Relaxed surfaces of HfGeSe (P4/nmm)

Miller indices refer to the conventional cell with roughly a = 3.7 Å, c = 8.2 Å. A slab's termination, or an adsorbate's site, needn't be the most stable one. Unless it was free, the lattice is the bulk crystal's, which may come from another functional.

A (001) slab (2 Ge, 2 Hf and 2 Se atoms), relaxed in RPBE:
6
Lattice="3.757 0 0 0 3.757 0 0 0 21.3143" pbc="T T F"
Se 2.818 2.818 7.381
Hf 0.939 0.939 8.497
Ge 2.818 0.939 10.657
Ge 0.939 2.818 10.657
Hf 2.818 2.818 12.817
Se 0.939 0.939 13.933

A (001) slab with N added as an adsorbate (4 Ge, 4 Hf, 1 N and 4 Se atoms), relaxed in RPBE with the first 8 atoms held:
13
Lattice="3.757 3.757 0 -3.757 3.757 0 0 0 21.3143" pbc="T T F"
Se -0.939 2.818 6.131
Se 2.818 2.818 6.131
Hf 0.939 0.939 7.247
Hf 0.939 4.696 7.247
Ge -0.939 0.939 9.407
Ge -2.818 2.818 9.407
Ge 0.939 2.818 9.407
Ge -0.939 4.696 9.407
Hf -1.014 2.668 11.675
Hf 2.743 2.968 11.675
N 1.973 4.696 12.557
Se -2.716 4.696 12.717
Se 0.174 4.696 13.16

A (001) slab with N added as an adsorbate (4 Ge, 4 Hf, 1 N and 4 Se atoms), relaxed in RPBE with the first 8 atoms held:
13
Lattice="3.757 3.757 0 -3.757 3.757 0 0 0 21.3143" pbc="T T F"
Se -0.939 2.818 6.131
Se 2.818 2.818 6.131
Hf 0.939 0.939 7.247
Hf 0.939 4.696 7.247
Ge -0.939 0.939 9.407
Ge -2.818 2.818 9.407
Ge 0.939 2.818 9.407
Ge -0.939 4.696 9.407
Hf -0.939 2.697 11.678
Hf 2.818 2.938 11.678
N -0.939 0.939 12.637
Se -2.239 4.696 13.095
Se 0.361 4.696 13.095

A (001) slab (4 Ge, 4 Hf and 4 Se atoms), relaxed in RPBE with the first 8 atoms held:
12
Lattice="3.757 3.757 0 -3.757 3.757 0 0 0 21.3143" pbc="T T F"
Se -0.939 2.818 6.131
Se 2.818 2.818 6.131
Hf 0.939 0.939 7.247
Hf 0.939 4.696 7.247
Ge -0.939 0.939 9.407
Ge -2.818 2.818 9.407
Ge 0.939 2.818 9.407
Ge -0.939 4.696 9.407
Hf -0.946 2.817 11.567
Hf 2.811 2.819 11.567
Se 0.936 0.939 12.689
Se 0.936 4.696 12.69

A (001) slab with O added as an adsorbate (4 Ge, 4 Hf, 1 O and 4 Se atoms), relaxed in RPBE with the first 8 atoms held:
13
Lattice="3.757 3.757 0 -3.757 3.757 0 0 0 21.3143" pbc="T T F"
Se -0.939 2.818 6.131
Se 2.818 2.818 6.131
Hf 0.939 0.939 7.247
Hf 0.939 4.696 7.247
Ge -0.939 0.939 9.407
Ge -2.818 2.818 9.407
Ge 0.939 2.818 9.407
Ge -0.939 4.696 9.407
Hf -0.939 2.726 11.609
Hf 2.818 2.91 11.609
O -0.939 0.939 12.545
Se -2.142 4.696 13.173
Se 0.264 4.696 13.173

A (001) slab with H added as an adsorbate (4 Ge, 1 H, 4 Hf and 4 Se atoms), relaxed in r2SCAN with the first 8 atoms held:
13
Lattice="3.705 3.705 0 -3.705 3.705 0 0 0 21.2354" pbc="T T F"
Se -0.926 2.779 6.144
Se 2.779 2.779 6.144
Hf 0.926 0.926 7.237
Hf 0.926 4.631 7.237
Ge -0.926 0.926 9.368
Ge -2.779 2.779 9.368
Ge 0.926 2.779 9.368
Ge -0.926 4.631 9.368
H 2.776 4.631 11.025
Hf -0.927 2.853 11.542
Hf -0.927 6.409 11.542
Se -2.738 4.631 12.717
Se 0.888 4.631 12.716

A (001) slab with H added as an adsorbate (4 Ge, 1 H, 4 Hf and 4 Se atoms), relaxed in r2SCAN with the first 8 atoms held:
13
Lattice="3.705 3.705 0 -3.705 3.705 0 0 0 21.2354" pbc="T T F"
Se -0.926 2.779 6.144
Se 2.779 2.779 6.144
Hf 0.926 0.926 7.237
Hf 0.926 4.631 7.237
Ge -0.926 0.926 9.368
Ge -2.779 2.779 9.368
Ge 0.926 2.779 9.368
Ge -0.926 4.631 9.368
Hf -0.926 2.779 11.599
Hf 2.779 2.78 11.605
Se 0.927 0.927 12.626
Se 0.925 4.632 12.626
H 2.779 2.779 13.422

A (001) slab with N added as an adsorbate (4 Ge, 4 Hf, 1 N and 4 Se atoms), relaxed in r2SCAN with the first 8 atoms held:
13
Lattice="3.705 3.705 0 -3.705 3.705 0 0 0 21.2354" pbc="T T F"
Se -0.926 2.779 6.144
Se 2.779 2.779 6.144
Hf 0.926 0.926 7.237
Hf 0.926 4.631 7.237
Ge -0.926 0.926 9.368
Ge -2.779 2.779 9.368
Ge 0.926 2.779 9.368
Ge -0.926 4.631 9.368
Hf -1.07 2.705 11.606
Hf -0.782 6.41 11.606
N 0.926 5.623 12.471
Se 0.926 1.007 12.622
Se 0.926 3.861 13.077

A (001) slab with N added as an adsorbate (4 Ge, 4 Hf, 1 N and 4 Se atoms), relaxed in r2SCAN with the first 8 atoms held:
13
Lattice="3.705 3.705 0 -3.705 3.705 0 0 0 21.2354" pbc="T T F"
Se -0.926 2.779 6.144
Se 2.779 2.779 6.144
Hf 0.926 0.926 7.237
Hf 0.926 4.631 7.237
Ge -0.926 0.926 9.368
Ge -2.779 2.779 9.368
Ge 0.926 2.779 9.368
Ge -0.926 4.631 9.368
Hf -1.042 2.779 11.607
Hf -0.809 6.484 11.607
N -2.778 2.779 12.576
Se 0.927 1.479 12.991
Se 0.927 4.079 12.991

A (001) slab (4 Ge, 4 Hf and 4 Se atoms), relaxed in r2SCAN with the first 8 atoms held:
12
Lattice="3.705 3.705 0 -3.705 3.705 0 0 0 21.2354" pbc="T T F"
Se -0.926 2.779 6.144
Se 2.779 2.779 6.144
Hf 0.926 0.926 7.237
Hf 0.926 4.631 7.237
Ge -0.926 0.926 9.368
Ge -2.779 2.779 9.368
Ge 0.926 2.779 9.368
Ge -0.926 4.631 9.368
Hf -0.926 2.774 11.504
Hf -0.926 6.479 11.504
Se 0.926 0.926 12.605
Se 0.926 4.631 12.606
